Relaxed point defects in SrBa3Ga2Sb2O12 (Pn-3m)

Each is one defect in a periodic cell, named by the atoms that it adds and removes. Nearby atoms may have rearranged, and its site needn't be the most stable one. Unless it was free, the lattice is the bulk crystal's, which may come from another functional.

Ga in place of one O atom (Ba12Ga9O47Sb8Sr4, charge +1), loosely relaxed in r2SCAN:
80
Lattice="8.0131 8.0131 0 8.0131 0 -8.0131 0 8.0131 -8.0131" pbc="T T T"
Ga 8.489 8.488 -14.719
O 12.089 12.085 -13.956
Ba 14.007 14.004 -14.01
Sr 10.348 10.342 -13.873
O 8.088 10.099 -12.16
Sb 8.052 8.046 -12.068
O 10.105 8.079 -12.146
O 8.013 5.973 -12.005
O 5.978 8.015 -12.011
O 12.073 10.101 -11.987
Ga 8.01 12.022 -12.011
O 10.101 12.073 -11.988
O 14.063 12.082 -11.958
O 12.088 14.062 -11.96
Sb 12.087 12.086 -11.948
O 8.038 8.041 -10.098
Ba 10.026 10.022 -10.057
Sr 6.042 6.039 -10
Ba 9.977 5.983 -10.041
O 11.914 7.964 -10.038
Ba 5.982 9.973 -10.04
Ba 14.009 10.053 -9.995
O 7.967 11.894 -10.042
O 12.108 12.109 -9.97
Ba 10.054 14.009 -9.997
O 8.001 3.934 -9.917
O 3.935 7.998 -9.916
O 13.823 7.954 -8.173
O 7.937 13.82 -8.206
O 7.971 6.03 -8.094
O 6.03 7.966 -8.091
Sb 7.993 11.897 -8.053
O 6.024 4.008 -7.955
O 4.003 6.025 -7.951
O 11.999 5.996 -8.043
Ga 7.992 7.992 -8.027
O 9.949 8.026 -7.975
Sb 11.898 7.994 -8.049
O 8.028 9.948 -7.968
O 11.968 9.995 -8.027
O 5.997 11.994 -8.047
O 9.991 11.972 -8.027
Ga 12.009 12.01 -8.004
O 10.04 4.02 -7.925
Sb 8.032 4.064 -7.927
Sb 4.065 8.03 -7.927
O 4.023 10.037 -7.928
O 8.128 2.11 -7.661
O 2.112 8.131 -7.659
O 11.989 8.043 -6.057
O 8.039 11.999 -6.064
Ba 5.885 2.047 -5.989
O 3.911 3.911 -5.994
O 8.052 4.193 -5.951
Ba 2.045 5.884 -5.986
Ba 6 6 -5.98
Ba 10.037 6.042 -5.972
O 7.984 7.979 -5.998
O 4.19 8.055 -5.952
Ba 6.045 10.035 -5.972
Sr 9.986 9.986 -6
Ga 3.994 0.002 -3.991
O 3.935 1.973 -3.999
O 1.975 3.937 -4.002
Ga 0.004 3.99 -3.987
Sb 3.952 3.95 -3.996
O 5.939 3.983 -4.005
O 3.987 5.937 -4.007
Ga 4.014 8.007 -3.997
Sb 7.995 7.994 -4.038
O 9.994 8.016 -4.036
O 8.021 9.994 -4.042
O 7.955 6.007 -3.866
O 6.009 7.957 -3.871
Sr 5.826 5.822 -2.154
O 8.076 8.084 -2.077
O 3.996 3.996 -2.014
Ba 1.987 1.986 -1.911
Ga 7.556 7.559 -0.44
Ga 4.022 4.022 -0.012

Ga in place of one O atom (Ba12Ga9O47Sb8Sr4, charge +3), loosely relaxed in r2SCAN:
80
Lattice="8.0131 8.0131 0 8.0131 0 -8.0131 0 8.0131 -8.0131" pbc="T T T"
Ga 8.384 8.77 -14.331
O 12.122 12.095 -13.981
Ba 14.016 14.004 -14.018
Sr 10.485 10.358 -13.941
O 8.149 9.915 -12.493
O 9.991 8.013 -12.134
O 7.973 5.985 -11.953
O 6.015 8.034 -11.982
O 12.054 10.079 -12.003
O 10.086 12.042 -12.038
Sb 12.092 12.086 -11.956
O 14.065 12.063 -11.95
O 12.092 14.065 -11.959
Sb 7.995 7.943 -11.9
O 7.991 11.906 -10.078
Ba 10.039 13.978 -10.056
Ba 10.014 5.983 -9.99
O 12.025 7.965 -10.025
O 8.016 8.087 -9.993
Ba 5.949 10.005 -9.994
Ba 10.05 10.018 -10.04
Ba 14.008 10.036 -10.016
O 12.082 12.098 -9.981
O 7.996 3.918 -9.92
Sr 5.982 5.991 -9.932
O 3.887 8.004 -9.928
O 7.973 6.019 -8.084
O 5.977 7.97 -8.054
O 14.019 7.967 -8.053
Sb 8.008 11.945 -8.055
O 6.023 12.034 -8.077
O 7.991 13.934 -8.12
O 6.003 4.042 -7.984
O 3.935 6.047 -7.97
O 12.053 6.019 -8.042
Sb 4.001 8.025 -7.955
Ga 8.003 8.003 -7.991
O 10.017 8.03 -7.994
Sb 11.991 8.004 -8.034
O 3.978 10.024 -7.959
O 8.029 9.985 -7.973
O 11.994 9.995 -8.038
O 9.993 11.971 -8.038
Ga 11.991 12.021 -8.011
Sb 8.006 4.046 -7.948
O 10.014 3.977 -7.926
O 7.995 1.98 -7.7
O 1.802 8.132 -7.655
O 8.03 12.027 -6.058
Ba 5.773 2.1 -5.988
O 3.898 3.954 -5.993
O 8.028 4.11 -5.983
Ba 2.023 5.908 -5.983
Ba 5.981 6.022 -5.997
Ba 10.04 6.05 -6.009
O 8.007 7.994 -6.03
O 12.027 8.04 -6.041
O 4 8.097 -5.979
Ba 6.059 10.028 -6.002
Sr 9.979 9.995 -6.029
Sb 8.008 8.006 -4.073
O 9.997 8.018 -4.068
O 8.043 9.996 -4.078
O 3.93 1.998 -3.986
O 1.975 3.983 -3.984
Sb 3.961 3.993 -3.988
O 5.967 3.979 -3.992
Ga 8.017 4.048 -4.044
O 4.017 5.978 -3.995
Ga 4.025 7.999 -3.994
O 6.022 7.989 -3.963
Ga 11.976 8.02 -4.001
Ga 8.015 11.972 -3.996
O 7.964 6.025 -3.928
Sr 5.914 5.906 -2.113
O 8.074 8.09 -2.109
Ba 1.99 2.02 -1.968
O 4.01 4.034 -2.004
Ga 7.84 7.731 -0.382
Ga 4.041 4.053 -0.032

Ga in place of one O atom (Ba12Ga9O47Sb8Sr4, charge +5), loosely relaxed in r2SCAN:
80
Lattice="8.0131 8.0131 0 8.0131 0 -8.0131 0 8.0131 -8.0131" pbc="T T T"
O 8.151 8.094 -14.13
Ga 8.135 9.954 -14.094
Sr 10.732 10.071 -13.957
O 12.118 12.016 -14.028
Ba 14.016 13.997 -14.028
O 8.065 9.981 -12.233
O 6.067 8.019 -12.075
O 10.034 8.062 -12.122
O 10.083 11.963 -12.083
O 8.022 5.991 -12.049
Sb 8.048 7.929 -11.985
O 12.128 10.02 -12.032
Sb 12.092 12.05 -11.999
Ga 8.032 12.092 -11.956
O 14.065 12.058 -11.991
O 12.091 14.026 -11.993
Sr 6.065 5.952 -10.087
O 8.032 8.016 -10.055
Ba 6.038 10.029 -10.073
Ba 10.046 13.973 -10.077
O 8.014 3.991 -10.047
Ba 10.043 5.997 -10.043
O 3.979 7.979 -9.988
O 12.054 7.969 -10.021
Ba 10.041 10.014 -10.048
Ba 14.018 10.018 -10.049
O 7.996 12.017 -10.04
O 12.095 12.058 -10.02
Ga 15.732 7.874 -8.161
Sb 8.048 4.054 -8.109
O 12.056 6.015 -8.066
O 3.967 6.051 -8.05
O 6.172 7.933 -8.095
Sb 4.285 7.971 -8.065
Sb 11.947 7.984 -8.052
O 10.008 12.035 -8.051
Ga 11.975 12.004 -8.064
O 6.045 12.052 -8.081
O 10.032 3.917 -7.978
O 6.066 3.967 -8.018
O 8.03 5.984 -8.024
Ga 8.097 8.02 -8.017
O 10.003 7.992 -8.048
O 13.921 8.053 -7.984
O 3.985 9.917 -8.035
O 8.065 10.028 -8.02
O 11.901 9.993 -8.032
Sb 8.031 12.006 -8.038
O 8.071 14.042 -8.039
O 8.143 1.91 -7.94
O 8.066 3.802 -6.058
O 3.998 8.002 -6.116
O 8.061 11.998 -6.051
Ba 5.514 2.006 -6.026
O 3.915 3.999 -6.027
Ba 2.038 5.96 -6.003
Ba 6.04 5.965 -6.009
Ba 10.04 5.99 -6.021
O 8.067 8.017 -6.006
O 11.906 8.003 -6.044
Ba 6.149 10.025 -6.009
Sr 9.925 10.006 -6.034
Ga 8.04 11.985 -4.051
O 3.925 1.998 -4.019
O 2.016 3.998 -4.025
Sb 3.992 4.015 -4.006
O 6.005 3.979 -4.047
O 4.054 5.997 -4.004
O 8.002 5.996 -4.021
O 6.051 7.952 -3.982
Sb 8.036 7.998 -4.029
O 10.012 7.985 -3.996
Ga 11.981 7.975 -4.032
O 8.058 9.986 -4.036
Ga 4.064 7.968 -3.947
Ba 2.036 2.017 -2.063
Sr 5.96 5.94 -2.08
O 4.056 4.023 -2.024
O 8.074 7.995 -1.992
Ga 4.054 4.075 -0.05

Ga in place of one O atom (Ba12Ga9O47Sb8Sr4, charge +2, atomic moments summing to 0.9 μB), loosely relaxed in r2SCAN:
80
Lattice="8.0131 8.0131 0 8.0131 0 -8.0131 0 8.0131 -8.0131" pbc="T T T"
Ga 8.524 8.524 -14.68
O 12.09 12.089 -13.96
Ba 14.002 14 -14.005
Sr 10.369 10.365 -13.888
O 10.052 8.076 -12.154
O 8.08 10.05 -12.159
O 8.022 6.019 -12.038
O 6.021 8.022 -12.04
Sb 8.04 8.038 -11.999
O 12.061 10.095 -11.994
O 10.096 12.061 -11.995
Sb 12.092 12.092 -11.949
O 14.068 12.092 -11.947
O 12.094 14.067 -11.949
Sr 6.025 6.023 -9.968
Ba 9.982 5.991 -10.021
O 8.015 8.015 -10.048
O 11.951 7.968 -10.035
Ba 5.992 9.98 -10.021
Ba 10.015 10.014 -10.032
Ba 14.01 10.053 -10.008
O 7.97 11.946 -10.036
O 12.098 12.098 -9.977
Ba 10.052 14.01 -10.008
O 8.007 3.949 -9.927
O 3.95 8.005 -9.927
O 7.97 6.015 -8.068
O 12.018 6.003 -8.058
O 6.015 7.968 -8.065
O 13.866 7.984 -8.096
O 6.004 12.015 -8.06
O 7.981 13.865 -8.104
O 6.026 3.997 -7.97
O 3.997 6.025 -7.969
Ga 7.993 7.992 -8.008
O 9.962 8.024 -7.979
Sb 11.911 7.996 -8.038
O 8.026 9.96 -7.976
O 11.97 9.991 -8.027
Sb 7.997 11.91 -8.039
O 9.99 11.97 -8.028
Ga 12.006 12.005 -8.008
Sb 8.027 4.047 -7.932
O 10.032 4.002 -7.93
Sb 4.048 8.025 -7.932
O 4.003 10.03 -7.931
O 8.099 2.051 -7.71
O 2.052 8.098 -7.711
Ba 5.874 2.048 -5.989
O 3.919 3.918 -6.001
O 8.056 4.122 -5.953
Ba 2.05 5.873 -5.988
Ba 5.992 5.992 -5.995
Ba 10.034 6.038 -5.986
O 7.997 7.994 -6.009
O 11.99 8.033 -6.045
O 4.12 8.057 -5.953
Ba 6.039 10.032 -5.986
Sr 9.989 9.988 -6.003
O 8.033 11.991 -6.048
O 3.944 1.974 -3.999
O 1.975 3.944 -4
Sb 3.955 3.953 -4.01
O 5.947 3.986 -3.993
Ga 8.008 4.014 -3.998
O 3.989 5.946 -3.994
Ga 4.015 8.005 -3.997
Sb 8.001 8 -4.048
O 9.993 8.014 -4.042
Ga 11.996 8.016 -3.996
O 8.016 9.992 -4.044
Ga 8.017 11.995 -3.995
O 7.957 6.012 -3.896
O 6.014 7.957 -3.898
Sr 5.827 5.824 -2.163
O 8.088 8.091 -2.087
O 3.996 3.995 -2.022
Ba 1.984 1.982 -1.942
Ga 7.573 7.573 -0.46
Ga 4.027 4.025 -0.026

Ga in place of one O atom (Ba12Ga9O47Sb8Sr4, charge +4, atomic moments summing to 0.7 μB), loosely relaxed in r2SCAN:
80
Lattice="8.0131 8.0131 0 8.0131 0 -8.0131 0 8.0131 -8.0131" pbc="T T T"
O 8.157 8.105 -14.131
Ga 8.144 9.968 -14.088
Sr 10.746 10.054 -13.972
O 12.11 12.021 -14.02
Ba 14.018 13.992 -14.031
O 8.062 9.986 -12.228
O 8.028 5.99 -12.057
O 6.074 8.021 -12.105
O 10.014 8.057 -12.107
O 10.076 11.959 -12.083
Sb 8.04 7.927 -11.985
O 12.123 10.027 -12.028
Sb 12.093 12.046 -12.003
Ga 8.032 12.093 -11.955
O 14.07 12.061 -11.991
O 12.079 14.018 -12.002
Sr 6.019 5.983 -10.055
O 4.063 7.976 -10.068
Ba 6.025 10.018 -10.059
Ba 14.02 10.019 -10.054
Ba 10.054 13.983 -10.066
O 8.018 3.985 -10.049
Ba 10.04 5.999 -10.04
O 7.998 8.007 -10.047
O 12.046 7.97 -10.033
Ba 10.037 10.003 -10.047
O 8.009 12.019 -10.039
O 12.084 12.042 -10.029
Sb 8.039 4.055 -8.112
O 4.064 5.968 -8.06
O 12.056 6.002 -8.07
Sb 4.151 7.973 -8.063
O 6.075 7.964 -8.073
Sb 11.941 7.975 -8.059
Ga 11.98 12.013 -8.064
O 6.064 12.079 -8.085
O 6.075 3.926 -8.013
O 10.013 3.939 -7.987
O 7.987 5.992 -8.034
Ga 8.043 8.016 -8.021
O 9.991 7.983 -8.049
O 13.926 8.042 -8.001
O 4.056 10.027 -8.022
O 8.06 10.021 -8.021
O 11.899 9.989 -8.031
Sb 8.036 12.008 -8.038
O 10.005 12.028 -8.049
O 8.088 14.046 -8.034
O 8.151 1.915 -7.935
O 8.065 3.814 -6.056
Ba 5.521 2.004 -6.028
O 3.912 3.992 -6.021
Ba 2.045 5.968 -6.011
Ba 6.027 5.977 -6.019
Ba 10.037 5.988 -6.03
O 4.068 8.013 -6.006
O 8.054 8.013 -6.011
O 11.911 7.997 -6.048
Ba 6.142 10.017 -6.019
Sr 9.924 10.001 -6.036
O 8.07 11.996 -6.05
O 3.922 2.005 -4.028
O 2.014 3.998 -4.025
Sb 3.996 4.013 -4.009
O 6.011 3.981 -4.046
O 4.048 5.99 -3.998
O 8.016 5.997 -4.015
Ga 4.075 7.966 -3.977
Sb 8.039 7.997 -4.024
O 10.007 7.987 -4.009
Ga 11.983 7.973 -4.024
O 8.066 9.984 -4.037
Ga 8.038 11.987 -4.049
O 6.07 7.946 -3.946
Ba 2.044 2.011 -2.055
Sr 5.961 5.937 -2.08
O 4.052 4.025 -2.033
O 8.095 8.001 -1.985
Ga 4.066 4.041 -0.053
Ga 7.741 7.881 -0.139

Ga in place of one Ba atom (Ba11Ga9O48Sb8Sr4, charge +1), loosely relaxed in r2SCAN:
80
Lattice="8.0131 8.0131 0 8.0131 0 -8.0131 0 8.0131 -8.0131" pbc="T T T"
O 7.921 7.984 -14.006
Sr 9.993 10.071 -13.975
O 12.008 11.962 -14.047
Ba 14.013 13.994 -14.014
O 9.986 8.023 -12.099
O 8.019 9.989 -12.073
O 12.011 9.998 -12.073
O 10.028 11.919 -12.126
O 12.069 13.996 -12.06
O 7.955 6.018 -11.976
Sb 7.983 8.012 -11.999
Ga 12.027 8.012 -11.995
Sb 11.987 12.029 -12.016
O 14.01 12.009 -12.035
Ga 8.078 12.055 -11.988
O 5.964 7.981 -11.871
Sr 5.972 5.943 -10.082
Ba 14.012 10.032 -10.051
O 7.954 4.044 -10.012
Ba 10.016 6.021 -10.011
O 3.528 7.822 -9.988
O 8.041 8.005 -10.015
O 12.009 7.985 -10.018
Ba 6.036 10.042 -10.039
Ba 10.031 10.016 -10.048
O 8.002 11.974 -10.034
O 12.071 11.997 -10.049
Ga 9.928 14.765 -9.279
O 3.529 6.048 -8.201
O 5.913 7.818 -8.21
O 14.08 7.851 -8.184
O 8.43 14.016 -8.223
O 4.067 10.002 -8.054
Sb 8.096 11.988 -8.068
Ga 11.961 12.003 -8.078
O 6.104 12.176 -8.063
O 7.923 2.026 -8.037
O 9.988 3.932 -8.008
Sb 7.981 4.032 -8.02
Ga 12.029 4.037 -8.019
O 5.96 4.156 -8.05
O 8.036 6.013 -8.036
O 12.012 6.015 -8.038
Sb 4.002 8.046 -7.983
Ga 8.05 8.001 -8.029
Sb 12.042 7.999 -8.033
O 7.943 9.991 -8.002
O 12.118 9.974 -8.017
Ga 7.929 0.101 -7.917
O 1.968 8.147 -7.886
O 10.053 8.082 -7.947
O 10.04 11.769 -7.945
O 12.12 8.022 -6.054
O 8.051 12.037 -6.056
Ba 5.984 2.041 -5.975
O 3.981 4.014 -6.01
O 8.021 3.968 -6.043
Ba 6.033 5.992 -5.99
Ba 10.031 5.982 -6.014
O 4.069 7.986 -6.026
O 7.942 8.019 -6.041
Ba 6.04 10.034 -5.994
Sr 10.046 10.001 -6.033
Ba 1.988 5.986 -5.93
O 10.035 8.087 -4.262
O 3.985 2.005 -3.993
O 2.012 4.006 -4.011
Sb 4.02 4.007 -4.01
O 6.009 4.027 -3.991
O 4.048 6.01 -3.98
O 8.007 5.997 -4.045
Sb 8.095 7.962 -4.041
Ga 11.96 7.954 -4.028
O 8.05 9.976 -4.003
Ga 8.002 12.01 -4.019
O 6.107 7.966 -3.854
Sr 6.054 5.957 -2.06
Ba 1.988 2.088 -2.031
O 4.051 4.046 -2.007
O 8.432 7.817 -2.009

Ga in place of one Ba atom (Ba11Ga9O48Sb8Sr4, charge -1), loosely relaxed in r2SCAN:
80
Lattice="8.0131 8.0131 0 8.0131 0 -8.0131 0 8.0131 -8.0131" pbc="T T T"
O 8.029 8.032 -14.02
Sr 10.02 10.017 -14.032
O 12.013 12.001 -14.02
Ba 14.021 14.024 -14.025
O 10.025 11.948 -12.101
O 7.998 6.018 -12.005
O 6.015 7.985 -11.997
Sb 8.008 8.014 -12.026
O 10.005 8.037 -12.049
O 8.027 10.008 -12.043
O 12.007 10.025 -12.047
Ga 8.04 12.043 -12.004
Sb 12.004 12.033 -12.013
O 14.01 12.042 -11.995
O 12.051 14.013 -12.019
Ga 11.994 16.001 -12.003
O 8 4.027 -10.015
Sr 5.961 6.009 -10.022
Ba 10.016 6.007 -10.026
O 4.037 8.008 -10.015
O 7.997 7.987 -10.031
O 12.037 7.994 -10.012
Ba 6.013 10.016 -10.025
Ba 10.012 10.036 -10.018
Ba 14.027 10.014 -10.021
O 7.988 12.027 -10.016
O 12.054 12.014 -10.032
Ga 10.012 14.036 -10.019
O 6.014 4.036 -8.053
O 6.023 12.052 -8.054
O 8.025 2.007 -8.003
Sb 8.008 4 -8.019
O 10.005 3.977 -7.991
O 4.039 6.016 -8.026
O 7.999 5.997 -8.04
O 12.035 6.018 -8.044
Sb 3.99 7.998 -8.032
O 5.996 7.979 -8.047
Ga 8.009 8.011 -8.019
O 10.025 8.038 -7.996
Sb 12.023 8.014 -8.015
O 14.018 7.979 -8.045
O 2.01 8.081 -7.954
O 3.997 10.004 -8.001
O 8.02 10.023 -8.004
O 12.008 10.007 -7.998
Sb 8.031 12.028 -8.034
Ga 11.992 12.042 -8.043
O 7.984 14.012 -8.021
Ga 8.039 16.002 -8.04
O 10.011 11.943 -7.943
Ba 6.011 2.001 -6.012
O 4 3.99 -6.006
O 8.024 3.984 -6.026
Ba 2.004 6.008 -6.034
Ba 6.01 6.007 -6.017
Ba 10.02 6.007 -5.992
O 3.992 8.028 -6.026
O 8.028 8.032 -6.007
O 12.003 8.029 -6.023
Ba 6.01 10.014 -6.015
Sr 10.011 10.015 -6.017
O 8.02 11.999 -6.027
O 10.009 8.077 -4.077
O 3.994 2.01 -4.033
O 2.015 3.982 -4.043
Sb 4.011 4.004 -4.012
O 6.005 4.034 -3.979
O 4.022 6 -3.988
O 7.982 6.018 -4.014
Ga 4.01 8.013 -4.013
O 6.023 7.987 -3.989
Sb 8.029 7.999 -3.999
O 8.025 10.006 -4.03
Ga 8.01 12.018 -4.015
Ba 2.001 1.983 -2.009
O 4.016 4.023 -2.017
Sr 6.056 6.006 -2.008
O 7.976 8.001 -2.017
Ga 4.008 4.004 -0.004

Ga in place of one Sr atom (Ba12Ga9O48Sb8Sr3, charge +1), loosely relaxed in r2SCAN:
80
Lattice="8.0131 8.0131 0 8.0131 0 -8.0131 0 8.0131 -8.0131" pbc="T T T"
O 7.982 7.855 -14.072
O 11.717 11.75 -13.972
Ba 14.032 14.024 -14.035
Ga 9.776 11.049 -13.781
O 8.439 10.042 -12.446
Sb 8.103 8.006 -12.116
O 14.017 11.99 -12.063
O 10 12.056 -12.109
O 12.08 13.983 -12.075
O 7.943 6.01 -11.958
O 10.062 7.848 -12.005
Ga 4.022 8.03 -12.015
O 6.094 8.109 -12.037
Sb 12.056 11.998 -11.98
O 11.979 10.022 -11.93
O 8.036 8.107 -10.108
O 8.046 3.986 -10.015
Ba 10.02 6.01 -10.031
Sr 6.024 6.056 -10.033
O 4.067 7.92 -10.037
O 12.041 7.925 -9.992
Ba 6.006 9.983 -10.018
Ba 10.03 9.988 -10.024
Ba 14.019 9.993 -10.016
O 7.994 11.932 -10.025
O 12.043 12.085 -10.024
Ba 10.017 14.029 -10.011
Sb 7.971 3.982 -8.055
O 8.069 5.968 -8.073
O 6.029 7.915 -8.088
O 13.994 7.914 -8.051
O 2.019 7.99 -8.077
O 4.104 9.971 -8.11
O 7.993 13.972 -8.119
O 7.905 2.007 -7.993
O 6.013 4.08 -8.035
O 4.012 6.004 -8.025
O 11.951 5.957 -7.957
Ga 0.037 8.025 -7.999
Sb 3.995 8.006 -8.006
Ga 8.003 8.032 -8.032
Sb 12.014 7.995 -8.012
O 10.011 8.072 -7.986
O 7.998 10.019 -7.962
O 12.034 9.996 -8.029
Ga 4.016 11.945 -8.031
O 10.006 11.948 -8.01
O 5.996 12.046 -7.994
Sb 8.01 12.003 -8.013
Ga 12.007 12.018 -8.004
O 9.965 3.72 -7.717
Ba 2.033 6.014 -6.051
Ba 6.014 1.969 -6.031
O 3.995 3.943 -6.004
O 8.106 4.034 -6.001
Ba 6.001 6.018 -6.017
Ba 10.014 6.16 -6.017
O 4.075 7.982 -6.032
O 8.01 8.008 -5.994
O 11.999 8.061 -6.011
Ba 5.979 9.974 -6.009
Sr 10.009 10.038 -6.01
O 8.044 12.019 -6.028
Ga 3.984 8.024 -4.051
O 8.059 10.014 -4.057
O 3.95 2.005 -4.002
O 6.015 3.914 -4.001
Ga 0.024 4.011 -4.034
O 2.015 4.011 -4.038
Sb 4 3.988 -4.009
O 4.11 5.956 -3.988
O 6.005 8.022 -3.971
Sb 7.994 8.033 -3.994
O 9.996 8.004 -4.015
Ga 7.919 4.091 -3.918
O 7.934 6.027 -3.937
Ba 1.997 1.964 -1.98
O 3.988 4.027 -1.998
Sr 5.977 6.05 -1.975
O 7.98 8.016 -2.007

Ga in place of one Sr atom (Ba12Ga9O48Sb8Sr3, charge -1), loosely relaxed in r2SCAN:
80
Lattice="8.0131 8.0131 0 8.0131 0 -8.0131 0 8.0131 -8.0131" pbc="T T T"
Ga 8.031 8.03 -16.012
Ga 12.001 11.999 -16.017
O 7.984 7.981 -14.017
Ga 10.017 10.036 -14.025
O 12.048 12.04 -14.019
Ba 14.023 14.018 -14.026
O 7.99 6.013 -12.001
O 6.017 7.985 -12.002
Sb 8.018 8.014 -12.03
O 10.005 7.977 -11.991
Ga 12.001 8.027 -12.043
O 7.984 10.002 -11.996
O 12.051 10.024 -11.997
Ga 8.031 11.999 -12.044
O 10.029 12.042 -12.003
Sb 12.017 12.011 -12.032
O 14.017 12.039 -11.997
O 12.043 14.011 -12
Ga 12.023 16.021 -12.022
O 7.99 4.031 -10.017
Sr 6.01 6.006 -10.02
Ba 10.017 6.004 -10.018
O 4.036 7.986 -10.015
O 7.985 7.983 -10.029
O 12.045 7.991 -10.012
Ba 6.009 10.015 -10.027
Ba 10.013 10.01 -10.035
Ba 14.031 10.01 -10.024
O 7.997 12.042 -10.015
O 12.041 12.034 -10.03
Ba 10.02 14.025 -10.023
O 6.015 4.03 -8.051
O 2.014 7.98 -8.051
O 7.981 2.012 -8.049
Sb 8.017 3.998 -8.017
O 10.003 4.027 -8.041
O 4.034 6.01 -8.05
O 7.986 6.001 -8.042
O 12.044 6.013 -8.042
Sb 4 8.011 -8.013
O 6.003 7.982 -8.045
Ga 8.009 8.008 -8.021
O 10.025 8.034 -7.998
Sb 12.021 8.004 -8.021
O 14.014 7.986 -8.037
O 4.037 10 -8.046
O 8.035 10.023 -7.998
O 11.996 10.001 -7.994
O 6.016 12.041 -8.046
Sb 8.009 12.019 -8.021
O 10.007 11.99 -7.992
Ga 12.022 12.018 -8.02
O 7.991 14.012 -8.039
Ba 6.024 1.998 -6.01
O 3.99 3.984 -6.004
O 7.979 4.03 -6.03
Ba 2.006 6.023 -6.017
Ba 6.007 6.006 -6.016
Ba 10.021 5.989 -6.018
O 4.04 7.973 -6.026
O 8.039 8.034 -6.004
O 11.993 8.031 -6.026
Ba 5.998 10.012 -6.015
Sr 10.015 10.014 -6.017
O 8.035 11.992 -6.025
O 3.984 2.011 -4.039
O 2.016 3.982 -4.041
Sb 4.012 4.006 -4.008
O 6.005 4.028 -3.984
O 4.028 5.998 -3.984
O 7.995 6.014 -3.994
O 6.018 7.987 -3.991
Sb 8.01 8.008 -4.006
O 10.007 8.032 -4.034
O 8.036 10.003 -4.034
Ga 8.013 12.019 -4.01
Ba 2.001 1.999 -1.992
O 4.023 4.02 -2.015
Sr 6.008 6.007 -2.006
O 7.987 7.982 -2.015

Ga in place of one Sb atom (Ba12Ga9O48Sb7Sr4, charge -2), loosely relaxed in r2SCAN:
80
Lattice="8.0131 8.0131 0 8.0131 0 -8.0131 0 8.0131 -8.0131" pbc="T T T"
Ga 12.015 12.017 -15.988
O 11.99 11.99 -14.055
O 8.02 8.021 -14.015
Ba 13.968 13.963 -13.979
Sr 10.099 10.103 -13.942
O 11.988 9.988 -12.053
O 8.002 6.025 -12
O 6.026 8.002 -12.005
Sb 8.013 8.011 -12.018
O 9.997 8.022 -12.045
Ga 12.016 8.054 -12.024
O 8.019 9.997 -12.041
Ga 8.053 12.017 -12.022
O 9.987 11.985 -12.048
Ga 12.018 12.02 -12.022
O 14.046 12.048 -11.99
Ga 15.98 12.019 -12.019
O 12.048 14.049 -11.995
Ga 12.018 15.983 -12.022
Sr 5.924 5.929 -10.097
Ba 10.069 10.057 -10.063
Ba 13.968 10.06 -10.07
Ba 10.064 13.975 -10.074
O 8.002 4.024 -9.999
Ba 10.012 6.019 -10.02
O 4.025 8.001 -10.003
O 7.999 8.001 -10.025
O 12.042 7.98 -10.005
Ba 6.006 10.007 -10.015
O 7.981 12.04 -10
O 12.043 12.045 -9.994
O 6.022 12.043 -8.051
Ga 12.017 12.019 -8.059
Ga 8.013 0.001 -8.012
O 8.021 2.009 -8.004
O 6.023 4.027 -8.029
Sb 8.009 4.005 -8.011
O 9.995 3.984 -8.006
O 4.025 6.025 -8.026
O 8 6.001 -8.026
O 12.04 6.025 -8.046
O 2.009 8.02 -8.003
Sb 4.004 8.013 -8.019
O 6 7.999 -8.023
Ga 8.009 8.01 -8.015
O 10.022 8.034 -7.99
Sb 12.016 8.013 -8.02
O 14.012 7.987 -8.034
O 3.982 9.998 -8.005
O 8.034 10.023 -7.992
O 11.994 10 -7.984
Sb 8.009 12.018 -8.011
O 9.997 11.995 -7.984
O 7.988 14.013 -8.037
Ba 6.012 2.008 -6.014
O 3.983 3.984 -6.009
O 8.02 3.985 -6.027
Ba 2.001 6.009 -6.009
Ba 6.008 6.002 -6.016
Ba 10.065 5.955 -5.956
O 3.986 8.022 -6.032
O 8.034 8.034 -6.002
O 11.995 8.045 -6.03
Sr 10.008 10.012 -6.021
Ba 5.961 10.073 -5.96
O 8.043 11.996 -6.025
O 3.986 2.008 -4.03
O 2.006 3.983 -4.027
Sb 4.005 4.007 -4.012
O 6.003 4.024 -3.984
O 4.024 6.004 -3.989
O 7.982 6.024 -3.986
O 6.024 7.981 -3.99
Sb 8.012 8.011 -4.005
O 9.998 8.044 -4.032
O 8.04 9.998 -4.028
Ba 2.002 1.993 -1.998
O 4.022 4.025 -2.012
Sr 6.012 6.015 -1.998
O 7.987 7.988 -2.012
